Relaxed surfaces of SiBe2S2Cl4 (Ibam)

Miller indices refer to the conventional cell with roughly a = 10.1 Å, b = 16.6 Å, c = 5.4 Å. A slab's termination, or an adsorbate's site, needn't be the most stable one. Unless it was free, the lattice is the bulk crystal's, which may come from another functional.

A (130) slab (12 Be, 24 Cl, 12 S and 6 Si atoms), relaxed in r2SCAN:
54
Lattice="5.383 0 0 2.6915 17.1935 0 0 0 26.5632" pbc="T T F"
S 5.382 8.782 6.823
Cl 2.691 14.58 6.938
Cl 2.687 3.095 7.015
S 2.69 10.78 7.98
Cl 5.383 16.433 8.029
Cl 5.379 4.941 8.131
Si 4.037 9.197 8.41
Si 6.727 9.197 8.41
Be 4.036 14.952 8.424
Be 6.73 14.952 8.425
Be 1.344 3.454 8.505
Be 4.032 3.454 8.504
S 2.69 7.609 8.829
Cl 5.383 13.465 8.807
Cl 5.379 1.961 8.859
Cl 2.691 15.33 9.914
Cl 2.689 3.828 9.995
S 5.382 9.618 9.998
S 2.691 0.299 11.714
Cl 5.383 6.093 11.813
Cl 2.691 11.784 11.811
S 5.383 2.353 12.8
Cl 2.692 8.006 12.834
Cl 5.383 13.691 12.832
Si 1.346 0.784 13.282
Si 4.037 0.784 13.282
Be 1.346 6.537 13.281
Be 4.038 6.537 13.281
Be 4.037 12.223 13.282
Be 6.729 12.223 13.282
Cl 2.692 5.07 13.731
Cl 5.383 10.755 13.729
S 2.692 16.408 13.763
S 2.692 1.268 14.849
Cl 5.384 6.977 14.752
Cl 2.692 12.667 14.75
Cl 5.383 3.431 16.649
S 2.693 9.143 16.565
Cl 5.386 14.933 16.568
S 5.384 11.152 17.735
Cl 2.695 16.8 17.704
Cl 2.692 5.296 17.756
Be 1.345 3.809 18.138
Be 4.039 3.809 18.139
Be 4.043 15.306 18.06
Be 6.731 15.306 18.058
Si 4.038 9.564 18.153
Si 6.731 9.564 18.153
Cl 2.695 13.82 18.432
Cl 2.692 2.328 18.534
S 5.384 7.981 18.583
Cl 5.387 15.666 19.548
Cl 5.383 4.181 19.625
S 2.693 9.979 19.74

A (100) slab (12 Be, 24 Cl, 12 S and 6 Si atoms), relaxed in r2SCAN:
54
Lattice="5.383 0 0 0 16.5954 0 0 0 26.0813" pbc="T T F"
S 2.692 1.154 6.79
S 0 15.442 6.79
Cl 0 4.499 6.922
Cl 2.692 12.096 6.922
Cl 2.692 6.659 7.019
Cl 0 9.936 7.019
Si 1.346 0 7.956
Si 4.037 0 7.956
Be 1.346 5.53 8.057
Be 4.037 5.53 8.057
Be 1.346 11.065 8.057
Be 4.038 11.065 8.057
S 0 1.16 9.118
Cl 2.692 4.4 9.097
Cl 0 12.195 9.097
S 2.692 15.435 9.118
Cl 0 6.572 9.183
Cl 2.692 10.023 9.183
S 2.692 7.134 11.884
S 0 9.462 11.884
Cl 2.692 1.664 11.956
Cl 0 3.835 11.955
Cl 2.692 12.761 11.955
Cl 0 14.932 11.956
Be 1.346 2.75 13.041
Be 4.037 2.75 13.041
Si 1.346 8.298 13.041
Si 4.037 8.298 13.041
Be 1.346 13.845 13.041
Be 4.037 13.845 13.041
Cl 0 1.664 14.126
Cl 2.692 3.835 14.126
Cl 0 12.761 14.126
Cl 2.692 14.932 14.126
S 0 7.134 14.198
S 2.692 9.462 14.198
Cl 2.692 6.572 16.898
Cl 0 10.023 16.898
S 2.692 1.16 16.963
Cl 0 4.4 16.984
Cl 2.692 12.195 16.984
S 0 15.435 16.963
Be 1.346 5.53 18.025
Be 4.038 5.53 18.025
Be 1.346 11.065 18.025
Be 4.037 11.065 18.025
Si 1.346 0 18.125
Si 4.037 0 18.125
Cl 0 6.659 19.062
Cl 2.692 9.936 19.062
Cl 2.692 4.499 19.16
Cl 0 12.096 19.16
S 0 1.154 19.292
S 2.692 15.442 19.292

A (120) slab (16 Be, 32 Cl, 16 S and 8 Si atoms), relaxed in r2SCAN:
72
Lattice="5.383 0 0 0 26.0489 0 0 0 28.4609" pbc="T T F"
Cl 2.692 19.05 6.822
S 0 24.703 7.786
Cl 0 20.67 8.252
Cl 0 17.607 8.428
Be 1.347 19.139 8.351
Be 4.037 19.139 8.351
Cl 2.692 4.266 9.093
S 2.692 0.355 9.344
Si 1.345 24.766 9.425
Si 4.038 24.766 9.425
S 2.692 23.126 9.492
Cl 2.692 19.233 9.885
Cl 0 9.713 10.105
Be 1.348 4.314 10.625
Be 4.035 4.314 10.625
Cl 0 5.844 10.551
Cl 0 2.78 10.685
S 2.692 15.385 10.811
S 0 24.834 11.066
Cl 2.692 11.371 11.477
Be 1.343 9.847 11.632
Be 4.04 9.847 11.632
Cl 2.692 8.318 11.774
Cl 0 20.994 12.112
Cl 2.692 4.371 12.161
S 0 17.138 12.338
Si 1.346 15.501 12.448
Si 4.037 15.501 12.448
S 0 13.863 12.558
Cl 0 9.989 13.161
Cl 2.692 0.526 13.293
Cl 2.692 22.662 13.495
Be 1.346 21.134 13.64
Be 4.037 21.134 13.64
Cl 2.692 19.606 13.788
S 2.692 15.611 14.085
S 0 6.186 14.376
Cl 0 2.191 14.673
Be 1.346 0.663 14.821
Be 4.037 0.663 14.821
Cl 0 25.184 14.966
Cl 0 21.271 15.168
Cl 2.692 11.808 15.3
S 2.692 7.934 15.903
Si 1.345 6.296 16.013
Si 4.038 6.296 16.013
S 2.692 4.659 16.122
Cl 2.692 0.803 16.349
Cl 0 17.426 16.3
Cl 0 13.479 16.686
Be 1.348 11.95 16.828
Be 4.035 11.95 16.828
Cl 0 10.426 16.984
S 2.692 23.012 17.395
S 0 6.412 17.65
Be 1.344 17.483 17.836
Be 4.039 17.483 17.836
Cl 2.692 19.017 17.776
Cl 2.692 15.953 17.909
Cl 2.692 12.084 18.355
Cl 0 2.564 18.576
Si 1.347 23.08 19.036
Si 4.036 23.08 19.036
S 0 24.72 18.969
S 0 21.442 19.117
Cl 0 17.531 19.368
Cl 2.692 4.19 20.033
Be 1.345 2.658 20.11
Be 4.038 2.658 20.11
Cl 2.692 1.127 20.209
S 2.692 23.143 20.675
Cl 0 2.747 21.639

A (150) slab (16 Be, 32 Cl, 16 S and 8 Si atoms), relaxed in r2SCAN:
72
Lattice="5.383 0 0 2.6915 26.434 0 0 0 28.0674" pbc="T T F"
Cl 5.383 23.957 6.824
Cl 2.692 25.999 7.503
S 2.692 18.321 7.808
Be 4.038 24.634 8.198
Be 6.728 24.634 8.198
S 5.383 20.497 8.575
Cl 2.692 23.261 8.886
Cl 5.383 12.82 9.039
Si 4.036 19.021 9.291
Si 6.73 19.021 9.291
Cl 5.383 25.324 9.572
Cl 2.692 14.833 9.806
Cl 2.692 7.243 10.014
S 5.383 17.539 9.997
Be 4.039 13.438 10.441
Be 6.727 13.438 10.441
Cl 5.383 9.261 10.76
S 2.692 19.729 10.773
S 5.383 1.422 10.932
Cl 2.692 12.034 11.059
Be 1.347 7.872 11.411
Be 4.036 7.872 11.411
S 2.692 3.626 11.624
Cl 5.383 14.069 11.843
Cl 5.383 6.477 12.05
Cl 5.383 22.229 12.139
Si 1.346 2.175 12.39
Si 4.037 2.175 12.39
Cl 2.692 8.508 12.81
Cl 2.692 24.3 12.768
S 2.692 0.721 13.152
Cl 2.692 16.617 13.22
Be 4.037 22.948 13.495
Be 6.729 22.948 13.495
S 5.383 2.933 13.846
Cl 5.383 18.693 13.848
S 5.383 10.921 14.222
Cl 2.692 21.595 14.219
Be 4.037 17.34 14.573
Be 6.729 17.34 14.573
Cl 5.383 23.671 14.848
S 2.692 13.133 14.915
Cl 2.692 5.346 15.257
Cl 5.383 15.988 15.299
Si 1.346 11.679 15.677
Si 4.037 11.679 15.677
Cl 2.692 18.06 15.928
Cl 5.383 7.378 16.018
Cl 2.692 26.219 16.225
S 2.692 10.228 16.443
Be 1.347 5.982 16.656
Be 4.036 5.982 16.656
Cl 2.692 1.82 17.009
S 5.383 12.432 17.135
Cl 5.383 4.594 17.307
S 5.383 20.559 17.294
Be 1.344 0.416 17.626
Be 4.039 0.416 17.626
Cl 2.692 6.611 18.053
S 2.692 22.749 18.071
Cl 5.383 25.455 18.261
Cl 2.692 14.965 18.496
Si 4.038 21.267 18.777
Si 6.728 21.267 18.777
Cl 5.383 1.034 19.028
Cl 5.383 17.027 19.181
S 2.692 19.791 19.493
Be 4.037 15.654 19.869
Be 6.729 15.654 19.869
S 5.383 21.967 20.26
Cl 5.383 14.289 20.565
Cl 2.692 16.331 21.244
